Relaxed structures: amorphous Hf86Ti9Al5 oxide

A learned potential made each cell by melting and quenching, and DFT then relaxed it at 0 K.

A cell of the glass, with its volume free (Al2Hf29O67Ti3), relaxed in r2SCAN+rVV10:
101
Lattice="10.6498 0 0 0 10.6498 0 0 0 10.6498" pbc="T T T"
O 8.268 5.3 0.284
O 6.331 10.565 0.254
O 1.386 0.256 0.519
O 10.428 3.217 0.537
Hf 1.297 4.402 0.477
O 5.481 4.871 0.475
O 9.97 8.823 0.453
Hf 3.481 8.148 0.719
O 4.852 1.898 0.846
O 5.586 7.862 0.809
O 8.91 1.251 1.066
O 0.29 6.197 1.148
Hf 8.48 3.285 1.229
O 2.056 2.435 1.409
Hf 6.584 6.227 1.35
Hf 0.182 1.291 1.718
O 7.885 9.304 1.695
Hf 5.953 9.669 1.98
O 2.956 6.836 2.126
O 1.453 4.498 2.512
Hf 9.601 8.502 2.492
O 3.991 9.181 2.487
O 6.982 3.519 2.601
O 8.27 6.828 2.559
Al 1.313 6.3 2.745
Hf 5.334 2.431 2.836
O 10.421 10.362 2.934
O 9.281 3.641 3.113
O 3.968 3.885 3.067
O 5.76 6.324 3.141
O 6.29 0.588 3.174
O 0.783 7.986 3.245
Ti 2.504 2.922 3.265
O 3.611 1.354 3.475
O 0.578 2.069 3.544
Hf 4.076 7.397 3.816
Ti 0.068 4.053 4.142
O 0.063 5.856 4.108
O 6.008 8.706 4.056
O 8.621 8.759 4.32
O 2.475 6.243 4.436
Hf 7.329 6.994 4.39
O 8.64 1.222 4.499
Hf 7.803 3.314 4.715
O 5.811 2.745 4.847
Hf 7.319 10.338 4.848
Hf 10.525 0.391 4.916
O 1.876 3.621 4.94
Hf 3.717 10.552 4.92
O 3.046 8.705 5.066
O 7.461 5.191 5.155
Hf 0.846 7.533 5.248
O 1.88 0.664 5.264
O 4.761 6.416 5.596
O 9.747 3.9 5.692
O 5.656 0.214 5.799
O 0.105 9.261 5.951
Hf 3.004 5.062 6.057
O 9.812 6.82 6.247
O 7.246 7.756 6.424
O 7.481 2.381 6.623
O 3.771 3.232 6.615
O 8.459 10.319 6.621
O 10.64 1.504 6.677
O 3.664 0.691 6.845
Hf 5.436 2.128 6.844
O 1.512 6.334 6.809
Hf 1.966 2.012 6.911
Hf 10.341 4.997 7.34
Hf 5.578 7.132 7.319
Hf 9.058 8.423 7.264
O 1.424 3.907 7.395
Hf 8.891 1.457 7.75
O 3.747 5.923 7.824
O 5.057 8.881 8.038
O 2.41 9.057 8.097
O 9.193 3.473 8.338
O 5.813 3.657 8.305
Ti 3.918 10.187 8.398
O 8.941 6 8.508
O 0.088 8.059 8.566
Hf 2.108 7.062 8.681
O 2.01 1.017 8.76
O 6.227 6.079 8.839
O 4.754 1.321 8.941
O 7.457 0.856 9.016
O 9.885 0.105 9.094
Hf 7.571 4.512 9.079
O 8.25 8.453 9.202
O 0.734 5.614 9.374
Hf 4.471 4.789 9.459
Hf 0.988 9.865 9.477
O 2.903 3.594 9.981
Al 6.119 1.495 10.113
O 3.48 6.498 10.128
Hf 9.873 6.952 10.134
O 3.621 10.047 10.283
O 7.183 2.941 10.407
O 1.697 8.161 10.431
Hf 8.296 10.101 10.397
Hf 3.078 1.507 10.546

A cell of the glass, with its volume free (Al2Hf29O67Ti3), relaxed in r2SCAN+rVV10:
101
Lattice="10.6054 0 0 0 10.6054 0 0 0 10.6054" pbc="T T T"
O 1.388 1.619 0.026
Hf 7.245 3.533 0.097
Hf 5.007 0.631 0.244
O 2.862 7.169 0.21
O 6.799 1.561 0.463
Hf 1.171 6.179 0.512
O 10.091 7.356 0.485
O 3.525 9.797 0.622
Hf 2.385 3.196 0.732
O 8.38 5.13 0.719
Hf 8.647 0.845 0.978
Hf 1.665 10.554 1.011
O 5.473 6.606 1.101
O 0.747 4.377 1.32
O 3.796 4.709 1.309
O 3.856 1.879 1.372
Hf 6.717 8.24 1.353
O 0.046 9.648 1.894
O 6.664 3.877 1.99
O 8.004 9.787 2.138
Ti 9.948 7.949 2.291
O 10.061 1.492 2.365
Al 7.727 5.378 2.359
O 8.221 7.124 2.424
O 0.85 6.922 2.488
Ti 4.531 5.763 2.6
O 1.915 2.649 2.705
O 3.424 7.282 2.901
Hf 0.061 3.403 3.008
O 2.326 10.473 2.974
O 5.009 0.144 3.101
O 7.459 1.555 3.077
O 5.918 8.475 3.277
O 8.739 4.327 3.45
Hf 3.489 1.589 3.543
O 6.26 5.692 3.494
Hf 3.878 9.094 3.779
Hf 10.391 10.588 3.83
O 3.344 5.037 3.905
Hf 6.944 10.362 3.907
Hf 6.853 3.174 3.954
O 4.883 2.969 4.161
O 0.549 5.007 4.228
O 10.056 8.585 4.195
Hf 1.936 6.487 4.263
O 10.355 2.753 4.938
O 2.128 8.46 4.928
O 8.812 0.374 4.959
Hf 6.498 7.122 5.001
O 2.596 2.429 5.189
O 3.659 0.036 5.328
O 0.979 0.405 5.302
O 4.599 7.884 5.275
O 7.569 8.841 5.267
O 8.375 6.38 5.393
O 6.285 0.908 5.543
Hf 9.517 4.71 5.543
Hf 3.736 4.047 5.743
O 7.677 3.673 5.83
O 5.512 5.246 5.915
O 2.756 5.922 6.11
Hf 9.383 8.028 6.207
Ti 2.021 9.76 6.288
O 0.115 6.34 6.368
Hf 0.979 2.227 6.496
Hf 7.894 0.728 6.802
O 4.879 2.73 6.983
Hf 4.691 0.657 7.064
Hf 4.235 7.091 7.118
O 6.28 7.409 7.102
O 0.507 8.947 7.088
O 2.211 3.696 7.21
O 10.261 3.885 7.369
O 3.558 9.275 7.468
O 1.712 0.624 7.631
Hf 6.241 4.102 7.563
O 8.747 9.659 7.597
O 9.823 1.453 7.662
Hf 1.407 5.457 7.75
O 6.314 10.302 7.739
O 7.411 2.298 8.026
O 8.651 7.313 8.016
O 4.479 5.285 8.061
O 2.474 7.109 8.318
Al 9.068 2.969 8.479
Hf 10.566 10.32 8.548
Hf 6.978 8.544 8.58
O 8.037 4.564 8.761
O 4.3 0.813 9.07
O 4.926 7.644 9.156
O 0.22 5.773 9.345
Hf 3.167 8.715 9.494
O 5.637 4.102 9.735
Hf 8.923 6.225 9.677
O 2.44 4.706 9.858
O 1.314 9.481 9.877
Hf 4.297 5.716 10.069
O 9.326 10.401 10.115
O 9.045 2.572 10.266
O 7.531 7.534 10.257
O 6.174 9.586 10.569

A cell of the glass, with its volume free (Al2Hf29O67Ti3), relaxed in r2SCAN+rVV10:
101
Lattice="10.675 0 0 0 10.675 0 0 0 10.675" pbc="T T T"
Hf 3.524 5.372 0.019
O 1.683 4.455 0.104
O 7.518 10.53 0.217
Hf 8.547 8.69 0.277
O 7.152 4.391 0.504
O 1.818 6.808 0.509
Hf 5.836 0.879 0.552
O 3.838 0.866 0.776
O 7.813 6.992 0.785
O 3.272 9.145 0.974
O 1.585 1.819 1.291
O 10.505 3.552 1.482
Ti 1.344 8.655 1.521
Hf 0.423 5.498 1.626
O 4.637 6.168 1.676
O 10.464 7.688 1.747
Hf 5.697 4.233 1.807
O 5.534 2.27 1.945
O 3.545 4.16 2.179
Hf 3.312 2.113 2.338
O 8.628 1.172 2.425
O 8.376 9.013 2.444
O 5.854 10.252 2.411
Hf 10.494 1.837 2.455
O 9.381 5.71 2.669
O 0.655 10.17 2.726
Hf 4.1 9.29 2.767
O 2.418 7.881 2.919
Al 9.053 7.476 3.062
O 1.505 5.249 3.371
Hf 3.435 6.052 3.362
O 3.291 0.239 3.541
Hf 7.609 10.601 3.511
O 6.604 4.179 3.6
O 1.687 2.38 3.792
O 9.845 3.194 3.905
O 4.689 7.77 4.007
Hf 8.485 4.703 4.129
O 4.313 2.551 4.178
O 7.669 6.688 4.155
O 10.14 7.951 4.43
Hf 0.37 9.818 4.651
O 9.372 0.256 4.886
O 7.015 1.552 4.888
Hf 0.913 3.902 4.924
O 4.382 5.107 4.943
O 7.293 9.231 5.167
Hf 3.183 1.328 5.31
Hf 5.77 3.287 5.349
Hf 6.284 7.573 5.251
O 9.921 5.292 5.497
O 1.693 8.516 5.589
O 1.31 0.631 5.79
O 7.817 3.789 5.932
O 1.774 5.622 5.924
Hf 0.248 7.051 6.129
Hf 8.583 1.656 6.175
O 3.891 10.331 6.236
O 10.358 2.847 6.33
O 2.375 3.086 6.394
O 4.889 1.827 6.563
Hf 3.476 5.085 6.895
O 4.227 7.023 6.862
O 9.83 8.712 6.912
O 7.056 7.087 7.041
Hf 3.022 8.728 7.1
O 5.724 9.122 7.172
O 5.301 4.17 7.309
Ti 5.405 0.276 7.417
O 7.371 0.356 7.425
Hf 9.275 4.335 7.49
Hf 7.884 8.991 7.481
Hf 1.059 1.799 7.607
O 10.222 6.056 7.803
O 10.069 0.742 7.856
O 1.374 7.75 7.986
O 8.244 2.641 8.056
O 1.977 10.322 8.099
Hf 5.487 7.523 8.572
Hf 0.189 9.384 8.647
O 0.191 3.476 8.698
O 2.715 5.511 8.726
O 7.878 5.109 8.862
O 4.882 0.373 9.15
O 3.825 8.619 9.056
O 8.95 9.814 9.149
Hf 6.217 3.95 9.19
O 7.12 8.321 9.326
O 1.988 1.724 9.438
Hf 0.785 6.219 9.37
Hf 8.517 1.121 9.453
O 5.246 5.859 9.563
O 10.16 7.853 9.796
O 6.742 2.119 9.937
Hf 2.965 10.418 10.006
Ti 0.791 2.786 10.497
O 4.645 3.712 10.538
O 9.989 5.442 10.542
O 1.094 9.719 10.549
Al 8.261 5.594 10.554
O 9.96 1.617 10.672

A cell of the glass, with its volume free (Al2Hf29O67Ti3), relaxed in r2SCAN+rVV10:
101
Lattice="10.5593 0 0 0 10.5593 0 0 0 10.5593" pbc="T T T"
O 4.545 2.874 0.095
O 10.114 7.633 0.25
O 9.347 10.023 0.219
O 1.508 5.465 0.347
Hf 3.288 1.093 0.37
O 9.917 2.217 0.647
O 2.005 2.814 0.604
O 9.212 5.099 0.648
O 4.079 9.755 0.685
Al 3.315 8.078 0.814
Hf 0.722 9.43 0.916
O 6.766 0.844 1.22
O 7.662 8.241 1.384
Hf 6.012 9.504 1.4
O 6.633 4.803 1.484
O 5.021 7.594 1.451
O 3.799 5.075 1.656
Hf 5.931 2.744 1.824
O 1.811 0.479 2.048
O 4.336 1.406 2.113
Hf 0.716 2.345 2.163
O 2.115 8.27 2.164
Hf 8.464 4.955 2.523
Hf 5.457 6.058 2.599
O 9.927 9.263 2.718
O 7.669 2.984 2.962
O 9.602 6.609 3.033
O 10.238 3.89 3.104
Ti 8.412 8.127 3.118
O 6.706 9.382 3.283
O 2.28 2.789 3.357
O 5.004 3.75 3.438
Hf 2.996 4.611 3.443
O 7.208 6.431 3.518
O 10.412 1.375 3.732
Hf 3.267 0.873 3.767
O 1.652 6.031 3.85
O 3.962 9.463 3.936
O 4.051 6.51 3.981
Hf 2.421 8.049 4.214
O 5.261 1.158 4.517
Hf 9.012 2.66 4.461
Hf 10.019 10.11 4.586
O 8.674 4.779 4.818
Hf 10.464 5.971 4.764
O 1.687 10.225 4.837
O 8.558 8.535 4.903
O 8.313 0.808 4.962
Hf 5.769 9.675 5.031
O 0.49 7.978 5.147
O 3.435 4.469 5.434
O 5.852 7.676 5.401
O 3.072 1.913 5.609
Hf 5.104 2.933 5.554
O 5.959 4.853 5.572
Hf 7.349 6.22 5.918
Hf 4.41 6.245 6.145
O 0.6 4.548 6.232
O 2.967 7.644 6.16
O 9.234 2.741 6.469
O 9.371 6.459 6.521
O 4.2 10.228 6.648
O 9.956 10.259 6.61
Hf 2.277 0.199 6.721
O 6.818 10.009 6.768
O 6.533 2.274 6.86
Hf 2.32 3.61 6.957
Hf 8.273 0.973 7.089
Al 9.548 4.403 7.161
Hf 10.224 8.263 7.175
O 4.295 3.228 7.486
O 6.031 6.623 7.491
O 1.405 1.817 7.56
O 7.855 4.784 7.64
O 1.485 9.157 7.654
O 3.267 5.68 7.816
Hf 5.481 10.033 8.278
Hf 2.517 7.536 8.405
O 8.77 8.663 8.424
O 0.577 6.809 8.453
O 4.382 8.377 8.512
O 9.431 1.48 8.753
Hf 5.645 2.616 8.803
O 6.971 0.876 8.887
O 2.016 3.77 8.933
O 9.943 4.312 8.963
O 4.34 0.97 9.077
Hf 5.609 6.934 9.36
Hf 0.64 2.299 9.456
O 5.588 4.826 9.456
Hf 7.853 4.728 9.669
O 7.583 6.678 9.844
O 6.444 8.987 9.902
O 1.424 0.519 10.104
Ti 0.073 5.92 10.115
O 3.666 6.676 10.15
Ti 8.502 8.363 10.191
O 1.981 8.485 10.215
O 7.201 2.94 10.334
Hf 3.34 4.615 10.263
Hf 8.346 1.18 10.453

A cell of the glass, with its volume free (Al2Hf29O67Ti3), relaxed in r2SCAN+rVV10:
101
Lattice="10.6944 0 0 0 10.6944 0 0 0 10.6944" pbc="T T T"
O 9.112 4.193 0.025
O 0.991 1.121 0.211
Hf 4.499 0.985 0.301
O 8.198 1.231 0.293
Hf 7.235 3.219 0.352
O 0.116 9.149 0.419
O 2.353 7.882 0.541
O 3.724 5.428 0.719
O 7.666 8.583 0.761
Hf 5.708 6.018 0.935
O 0.818 5.635 1.002
O 5.322 9.968 1.071
O 2.868 10.323 1.078
Ti 4.127 8.765 1.314
O 3.35 2.201 1.63
Hf 2.306 4.049 1.554
O 5.888 4.167 1.593
O 9.681 7.289 1.636
O 6.132 1.677 1.754
Hf 9.402 5.206 1.782
O 7.559 6.075 2.04
Hf 0.887 7.841 2.025
Hf 1.39 0.921 2.167
O 8.432 3.218 2.184
Hf 8.124 1.183 2.342
O 0.823 3.01 2.293
O 5.344 7.511 2.287
Hf 7.848 8.042 2.763
O 8.579 9.926 2.841
Hf 4.98 2.985 2.923
O 10.12 1.224 3.029
O 0.886 9.619 3.129
O 3.501 4.357 3.169
O 1.949 6.666 3.251
O 3.659 9.046 3.38
O 10.14 5.09 3.572
Al 4.883 7.926 3.939
O 2.053 1.07 4.11
O 9.292 7.671 4.115
Hf 10.517 3.101 4.174
O 6.274 3.662 4.293
O 6.466 8.588 4.341
O 7.732 1.101 4.355
O 4.647 1.625 4.441
Hf 9.688 10.515 4.544
Hf 2.622 5.518 4.744
O 1.622 3.615 4.824
O 4.607 6.443 4.801
Hf 2.278 9.719 4.824
Hf 9.53 6.187 5.424
Hf 6.276 1.663 5.55
O 10.007 1.681 5.577
O 9.339 4.095 5.588
Hf 5.889 5.083 5.628
Hf 2.963 2.29 5.694
O 3.989 4.191 5.838
O 7.418 6.477 5.754
O 2.467 7.92 5.799
O 0.48 9.872 5.774
O 0.887 5.798 5.855
O 8.623 9.657 6.05
O 3.114 0.182 6.258
Hf 6.949 8.629 6.32
O 6.939 3.259 6.651
O 6.356 0.025 6.76
O 4.936 8.755 6.833
O 9.994 7.559 6.892
Hf 8.999 2.856 7.137
O 4.749 2.01 7.208
Hf 1.294 7.175 7.255
O 2.104 2.627 7.386
Hf 10.141 9.779 7.565
O 8.925 0.904 7.729
O 5.7 5.408 7.727
Hf 4.423 10.651 7.764
O 8.594 4.974 7.888
O 6.807 7.675 8.176
Hf 5.645 3.413 8.343
O 3.054 6.471 8.336
O 0.701 0.378 8.518
Hf 4.707 7.588 8.466
O 10.38 3.259 8.554
O 0.856 8.626 8.602
Al 7.401 6.083 8.658
O 0.686 5.888 8.864
O 3.506 9.194 8.944
O 7.447 2.636 8.969
Hf 1.417 2.244 9.14
O 8.787 9.467 9.133
Hf 7.698 0.493 9.234
Ti 9.863 4.98 9.216
O 5.737 0.241 9.387
O 3.17 0.952 9.404
O 8.859 6.654 9.711
Hf 1.704 9.951 9.947
O 6.646 5.117 10.01
O 5.235 2.762 10.175
O 2.095 3.887 10.196
Hf 2.261 6.069 10.183
O 4.926 7.554 10.458
Ti 9.16 8.283 10.589
